Relaxed structures from a DFT study of an O vacancy near the interface of monoclinic HfO2(001) on amorphous SiO2

They can include metastable forms and reference structures, such as a clean host or a free molecule. Learned potentials proposed many of the starting structures, and made any amorphous part.

A reaction's end (HHf50O177Si39, charge +1), relaxed in HSE06:
267
Lattice="11.4649 0 0 0.1224 11.5557 0 0 0 26.6217" pbc="T T T"
O 0.539 4.087 0.046
O 10.499 1.84 0.105
O 2.878 8.652 0.076
O 7.948 8.854 0.111
O 3.454 11.33 0.096
O 1.189 6.741 0.212
O 6.141 4.159 0.306
O 2.784 2.303 0.517
O 9.643 5.293 0.538
O 0.591 9.31 0.502
O 7.458 0.269 0.621
O 5.465 7.028 0.748
Hf 5.691 11.415 0.662
Hf 3.555 6.792 0.921
Hf 10.002 9.02 0.969
Hf 0.786 2.237 1.216
Hf 7.747 4.498 1.236
Hf 9.126 0.797 1.403
Hf 4.715 3.202 1.384
Hf 2.401 10.103 1.542
Hf 0.13 5.591 1.576
Hf 6.823 8.009 1.67
O 1.191 0.319 1.786
O 8.305 2.695 1.813
O 3.606 4.918 1.756
O 5.845 9.744 1.886
O 10.633 7.362 2.013
O 5.465 1.46 2.364
O 10.128 10.699 2.412
O 0.904 3.783 2.538
O 7.741 6.176 2.458
O 3.276 8.363 2.56
O 10.822 1.751 2.744
O 8.616 8.676 2.725
O 6.299 4.032 2.82
O 1.658 6.277 2.833
O 3.842 10.968 2.79
O 3.536 2.861 3.229
O 10.325 5.122 3.231
O 8.142 0.563 3.286
O 1.24 9.741 3.272
O 5.883 7.592 3.485
Hf 0.211 0.003 3.653
Hf 7.139 2.296 3.67
Hf 2.615 4.628 3.684
Hf 9.493 6.971 3.703
Hf 4.826 9.354 3.734
Hf 3.964 1.06 4.021
Hf 10.855 3.359 4.146
Hf 1.756 7.937 4.122
Hf 8.668 10.308 4.098
Hf 6.312 5.701 4.159
O 1.93 0.795 4.418
O 8.85 3.042 4.508
O 4.316 5.405 4.473
O 6.653 10.036 4.457
O 11.216 7.565 4.582
O 5.855 1.323 5.032
O 1.297 3.642 5.098
O 8.207 5.938 5.114
O 10.547 10.553 5.077
O 3.63 8.258 5.155
O 11.147 1.469 5.358
O 6.598 3.787 5.376
O 2.059 6.081 5.412
O 8.947 8.393 5.381
O 4.37 10.722 5.351
O 3.589 2.042 5.906
O 10.489 4.397 5.95
O 1.355 8.97 5.932
O 8.283 11.305 5.933
O 5.95 6.609 6.044
Hf 1.59 1.736 6.282
Hf 8.477 4.059 6.325
Hf 10.846 8.63 6.346
Hf 6.282 10.966 6.276
Hf 3.924 6.372 6.353
Hf 9.905 0.414 6.727
Hf 5.313 2.763 6.694
Hf 3.094 9.664 6.736
Hf 0.764 5.071 6.766
Hf 7.689 7.364 6.777
O 2.1 11.435 7.05
O 8.974 2.235 7.135
O 4.352 4.541 7.122
O 6.71 9.138 7.113
O 11.309 6.866 7.249
O 6.206 1.056 7.649
O 1.634 3.364 7.703
O 10.883 10.271 7.713
O 8.559 5.67 7.759
O 3.988 7.969 7.767
O 4.78 10.524 7.928
O 0.097 1.279 7.992
O 7.02 3.63 7.976
O 2.437 5.929 8.03
O 9.34 8.209 8.052
O 8.823 0.073 8.541
O 4.287 2.447 8.527
O 2.002 9.306 8.531
O 11.13 4.708 8.6
O 6.655 7.051 8.677
Hf 7.91 1.873 8.888
Hf 3.319 4.219 8.941
Hf 5.658 8.816 8.937
Hf 1.074 11.097 8.898
Hf 10.203 6.509 9.043
Hf 4.728 0.603 9.236
Hf 0.138 2.912 9.356
Hf 7.088 5.213 9.398
Hf 2.496 7.542 9.435
Hf 9.374 9.831 9.407
O 2.701 0.306 9.606
O 5.086 4.923 9.83
O 7.381 9.544 9.764
O 9.629 2.432 9.872
O 0.51 7.074 9.955
O 6.586 0.846 10.245
O 2.006 3.195 10.279
O 11.265 10.125 10.35
O 8.937 5.385 10.374
O 4.396 7.761 10.382
O 7.328 3.307 10.51
O 5.102 10.242 10.526
O 0.45 1.017 10.643
O 2.821 5.609 10.614
O 9.686 7.9 10.733
O 4.332 1.623 11.02
O 2.067 8.809 11.122
O 11.231 3.896 11.227
O 8.95 10.982 11.173
Hf 2.39 1.265 11.424
O 6.702 6.155 11.514
Hf 9.193 3.648 11.557
Hf 4.7 5.941 11.594
Hf 7.027 10.473 11.62
Hf 0.126 8.175 11.676
Hf 6.12 2.225 11.771
Hf 10.591 0.056 11.883
Hf 3.787 9.507 11.909
Hf 1.529 4.596 12.005
O 2.821 11.151 12.3
O 4.988 3.888 12.419
Hf 8.386 7.027 12.389
O 7.56 8.804 12.43
O 1.461 6.832 12.577
O 9.575 1.708 12.753
O 2.522 2.891 12.816
O 10.663 9.708 12.812
O 7.172 0.688 12.869
O 7.563 3.106 13.041
O 3.97 7.719 12.98
O 9.327 4.954 13.061
O 5.342 10.566 13.09
O 3.298 5.36 13.243
O 10.497 7.052 13.18
O 0.29 0.411 13.475
O 4.797 1.683 13.54
Si 3.974 3.184 13.508
H 10.028 9.433 13.488
Si 8.195 1.74 13.63
O 0.453 4.745 13.633
Si 2.725 6.844 13.588
Si 10.57 5.546 13.935
Si 4.954 0.15 14.217
O 1.517 9.637 14.295
O 8.099 6.914 14.369
Si 0.572 10.981 14.723
O 3.876 3.535 15.034
O 3.724 11.388 14.988
O 2.35 7.274 15.097
O 8.173 1.635 15.244
O 6.061 0.243 15.376
O 9.26 9.006 15.398
O 10.37 5.295 15.523
Si 1.75 8.687 15.617
Si 8.364 7.659 15.759
O 1.278 0.129 15.956
Si 10.565 9.731 16.051
Si 6.856 1.366 16.219
O 0.288 8.61 16.297
Si 2.878 11.118 16.325
O 5.99 2.732 16.388
O 6.95 7.996 16.428
Si 4.6 3.574 16.466
O 2.772 9.509 16.57
O 4.799 5.139 16.761
O 9.145 6.89 16.978
Si 10.303 5.766 17.073
O 3.533 2.95 17.487
O 0.27 6.368 17.497
O 10.147 10.371 17.456
O 3.384 0.314 17.589
O 4.698 7.67 17.6
O 7.189 0.779 17.677
Si 6.172 8.333 17.787
Si 4.285 6.136 17.931
O 6.299 9.926 17.907
O 2.715 6.01 18.191
O 10.017 4.655 18.255
Si 3.076 1.7 18.383
O 1.505 1.749 18.707
Si 7.029 11.106 18.729
Si 1.25 6.307 18.772
Si 10.055 10.607 19.048
O 5.089 5.647 19.235
O 6.734 7.705 19.183
O 10.759 0.38 19.398
O 8.468 10.726 19.378
O 1.271 7.69 19.587
O 3.982 1.749 19.698
Si 10.733 4.363 19.72
O 0.695 5.134 19.733
Si 0.39 1.465 19.85
O 10.745 9.392 19.865
O 5.961 11.425 19.885
O 11.011 2.814 20.029
Si 6.216 6.447 20.058
O 7.452 5.477 20.348
O 1.821 10.089 20.435
Si 0.708 8.9 20.467
Si 4.815 0.804 20.699
O 9.842 4.865 20.974
O 1.181 0.964 21.189
O 5.818 1.728 21.544
O 5.496 6.84 21.466
O 3.797 11.535 21.537
Si 8.37 5.011 21.589
Si 2.198 11.203 21.566
O 5.256 4.218 21.979
O 0.514 8.472 22.023
O 7.771 3.591 22.158
Si 6.263 3.016 22.383
Si 5.051 5.721 22.549
O 8.325 6.178 22.734
O 1.72 10.572 23.001
O 3.553 5.835 23.08
Si 0.737 9.311 23.389
O 6.07 2.502 23.917
O 6 5.858 23.852
Si 7.4 6.607 24.009
O 10.779 9.806 23.951
O 10.148 0.697 24.333
O 1.7 4.709 24.346
O 7.138 8.172 24.261
O 11.255 2.982 24.413
Si 3.217 5.186 24.534
O 8.289 10.422 24.498
O 3.535 1.433 24.588
O 1.324 8.387 24.58
O 10.694 5.488 24.763
Si 9.818 10.766 24.8
Si 4.806 2.443 24.896
O 4.123 3.893 24.919
Si 0.335 4.362 25.058
Si 11.103 1.614 25.207
O 8.13 6.025 25.342
Si 7.287 9.421 25.292
O 1.136 1.08 25.687
O 3.455 6.228 25.688
O 5.953 10.202 25.712
Si 9.679 6.203 25.786
Si 2.773 1.101 25.98
O 10.141 7.708 26.022
Si 1.381 8.216 26.179
O 5.203 1.836 26.369
O 9.978 10.766 26.421
